Relaxed structures: Fm-3m MgO(100) on R-3m NaScO2(10-14)

5 cells of MgO(100) on 2 of NaScO2(10-14), with [031] along [1-210]; the film is strained by −2.1% and −4.6% in the plane and +2.2% along its normal. The learned potential PET-MAD placed the film on the substrate, for up to three pairs of terminations. DFT then relaxed up to 6 Å on each side of the interface, with the rest of the substrate held and the rest of the film rigid, and the same atoms of each slab alone.

The interface (45 Mg, 16 Na, 77 O and 16 Sc atoms), relaxed in r2SCAN+rVV10:
154
Lattice="6.31 0 0 0 6.4756 0 0 0 50.4" pbc="T T F"
Na 1.578 2.211 7.366
Na 4.733 2.211 7.366
O 3.153 4.053 7.403
O 6.308 4.053 7.403
O 0.001 0.351 7.624
O 3.156 0.351 7.624
Sc 1.576 5.35 7.597
Sc 4.731 5.35 7.597
O 1.577 5.541 9.622
O 4.732 5.541 9.622
Sc 3.154 0.523 9.716
Sc 6.309 0.523 9.716
Na 3.154 3.714 9.753
Na 6.309 3.714 9.753
O 1.578 1.916 9.874
O 4.733 1.916 9.874
O 0 0.598 11.858
O 3.155 0.598 11.858
Sc 1.577 2.028 11.987
Sc 4.732 2.028 11.987
Na 1.577 5.265 11.987
Na 4.732 5.265 11.987
O 0 3.458 12.115
O 3.155 3.458 12.115
O 1.577 2.135 14.117
O 4.732 2.135 14.117
Na 0 0.327 14.246
Na 3.155 0.327 14.246
Sc 0 3.565 14.246
Sc 3.155 3.565 14.246
O 1.577 4.995 14.374
O 4.732 4.995 14.374
O 0 3.672 16.376
O 3.155 3.672 16.376
Na 1.577 1.864 16.505
Na 4.732 1.864 16.505
Sc 1.577 5.102 16.505
Sc 4.732 5.102 16.505
O 0 0.056 16.633
O 3.155 0.056 16.633
O 1.577 5.209 18.635
O 4.732 5.209 18.635
Sc 3.155 0.162 18.764
Sc 6.309 0.164 18.754
Na 0.001 3.395 18.761
Na 3.153 3.397 18.756
O 1.579 1.583 18.891
O 4.734 1.58 18.883
O 0.001 0.269 20.88
O 3.152 0.273 20.881
Sc 1.569 1.691 21.018
Sc 4.745 1.689 21.023
Na 1.546 4.943 21.01
Na 4.751 4.926 21.003
O 3.153 3.156 21.136
O 0.011 3.111 21.152
O 1.625 1.844 23.12
O 4.738 1.783 23.079
Sc 3.15 3.312 23.161
Na 3.068 0.022 23.253
Sc 0.017 3.201 23.294
Na 6.201 6.388 23.251
O 4.726 4.515 23.444
O 1.504 4.661 23.429
O 0.3 3.058 25.617
Mg 1.034 5.022 25.627
O 1.611 0.468 25.944
Mg 4.752 3.788 25.888
Mg 5.996 1.145 26.007
O 4.099 1.796 25.995
Mg 2.202 2.391 25.998
O 2.869 4.341 25.966
O 5.424 5.709 25.97
Mg 3.514 6.315 26.083
Mg 1.59 0.46 28.099
O 6.024 1.168 28.101
Mg 4.119 1.807 28.106
O 2.201 2.428 28.097
O 4.767 3.735 28.095
Mg 2.855 4.367 28.091
O 0.976 5.006 28.147
Mg 5.419 5.666 28.089
O 3.504 6.317 28.126
Mg 0.334 3.108 28.172
O 4.124 1.793 30.248
Mg 3.497 6.32 30.25
O 1.602 0.496 30.257
Mg 6.017 1.139 30.261
Mg 2.231 2.433 30.263
O 0.336 3.083 30.271
Mg 4.754 3.739 30.263
O 2.866 4.374 30.259
Mg 0.975 5.03 30.264
O 5.39 5.678 30.259
Mg 1.602 0.496 32.403
O 6.019 1.144 32.403
Mg 4.126 1.791 32.403
O 2.233 2.439 32.403
Mg 0.34 3.087 32.403
O 4.757 3.734 32.403
Mg 2.864 4.382 32.403
O 0.971 5.029 32.403
Mg 5.388 5.677 32.403
O 3.495 6.324 32.403
O 1.602 0.496 34.541
Mg 6.019 1.144 34.541
O 4.126 1.791 34.541
Mg 2.233 2.439 34.541
O 0.34 3.087 34.541
Mg 4.757 3.734 34.541
O 2.864 4.382 34.541
Mg 0.971 5.029 34.541
O 5.388 5.677 34.541
Mg 3.495 6.324 34.541
Mg 1.602 0.496 36.679
O 6.019 1.144 36.679
Mg 4.126 1.791 36.679
O 2.233 2.439 36.679
Mg 0.34 3.087 36.679
O 4.757 3.734 36.679
Mg 2.864 4.382 36.679
O 0.971 5.029 36.679
Mg 5.388 5.677 36.679
O 3.495 6.324 36.679
O 1.6 0.496 38.8
Mg 6.017 1.143 38.821
O 4.124 1.791 38.8
Mg 2.231 2.438 38.821
O 0.338 3.086 38.8
Mg 4.755 3.733 38.821
O 2.862 4.381 38.8
Mg 0.969 5.028 38.821
O 5.386 5.676 38.8
Mg 3.493 6.323 38.821
O 6.016 1.143 40.934
O 2.229 2.438 40.934
O 4.754 3.733 40.934
O 0.968 5.028 40.934
O 3.491 6.323 40.934
Mg 1.599 0.495 40.954
Mg 4.123 1.79 40.954
Mg 0.337 3.085 40.954
Mg 2.861 4.38 40.954
Mg 5.385 5.675 40.954
O 1.598 0.494 43.095
Mg 6.015 1.142 43.085
O 4.122 1.79 43.095
Mg 2.229 2.437 43.085
O 0.336 3.085 43.095
Mg 4.753 3.732 43.085
O 2.86 4.38 43.095
Mg 0.967 5.027 43.085
O 5.384 5.675 43.095
Mg 3.491 6.322 43.085

The strained slab of Fm-3m MgO(100) alone (45 Mg and 45 O atoms), relaxed in r2SCAN+rVV10:
90
Lattice="6.31 0 0 0 6.4756 0 0 0 30.24" pbc="T T F"
O 1.604 0.519 6.52
O 4.128 1.815 6.52
O 0.342 3.11 6.52
O 2.866 4.405 6.52
O 5.39 5.7 6.52
Mg 6.021 1.167 6.557
Mg 2.235 2.462 6.557
Mg 4.759 3.757 6.557
Mg 0.973 5.052 6.557
Mg 3.497 6.348 6.557
Mg 1.605 0.52 8.686
O 6.021 1.167 8.692
Mg 4.128 1.815 8.686
O 2.235 2.462 8.692
Mg 0.343 3.11 8.686
O 4.759 3.757 8.692
Mg 2.866 4.405 8.686
O 0.974 5.053 8.692
Mg 5.39 5.7 8.686
O 3.497 6.348 8.692
O 1.605 0.52 10.836
Mg 6.022 1.167 10.836
O 4.129 1.815 10.836
Mg 2.236 2.462 10.836
O 0.343 3.11 10.836
Mg 4.76 3.757 10.836
O 2.867 4.405 10.836
Mg 0.974 5.053 10.836
O 5.391 5.7 10.836
Mg 3.498 6.348 10.836
Mg 1.605 0.52 12.982
O 6.022 1.167 12.982
Mg 4.129 1.815 12.982
O 2.236 2.462 12.982
Mg 0.343 3.11 12.982
O 4.76 3.758 12.982
Mg 2.867 4.405 12.982
O 0.974 5.053 12.982
Mg 5.391 5.7 12.982
O 3.498 6.348 12.982
O 1.605 0.52 15.12
Mg 6.022 1.167 15.12
O 4.129 1.815 15.12
Mg 2.236 2.462 15.12
O 0.343 3.11 15.12
Mg 4.76 3.758 15.12
O 2.867 4.405 15.12
Mg 0.974 5.053 15.12
O 5.391 5.7 15.12
Mg 3.498 6.348 15.12
Mg 1.605 0.52 17.258
O 6.022 1.167 17.258
Mg 4.129 1.815 17.258
O 2.236 2.462 17.258
Mg 0.343 3.11 17.258
O 4.76 3.758 17.258
Mg 2.867 4.405 17.258
O 0.974 5.053 17.258
Mg 5.391 5.7 17.258
O 3.498 6.348 17.258
O 1.603 0.519 19.379
Mg 6.02 1.166 19.4
O 4.127 1.814 19.379
Mg 2.234 2.461 19.4
O 0.341 3.109 19.379
Mg 4.758 3.757 19.4
O 2.865 4.404 19.379
Mg 0.972 5.052 19.4
O 5.389 5.7 19.379
Mg 3.496 6.347 19.4
Mg 1.602 0.518 21.533
O 6.019 1.166 21.513
Mg 4.126 1.813 21.533
O 2.232 2.461 21.513
Mg 0.34 3.109 21.533
O 4.756 3.756 21.513
Mg 2.864 4.404 21.533
O 0.971 5.051 21.513
Mg 5.388 5.699 21.533
O 3.495 6.346 21.513
O 1.601 0.518 23.674
Mg 6.018 1.165 23.664
O 4.125 1.813 23.674
Mg 2.232 2.46 23.664
O 0.339 3.108 23.674
Mg 4.756 3.756 23.664
O 2.863 4.403 23.674
Mg 0.97 5.051 23.664
O 5.387 5.698 23.674
Mg 3.494 6.346 23.664
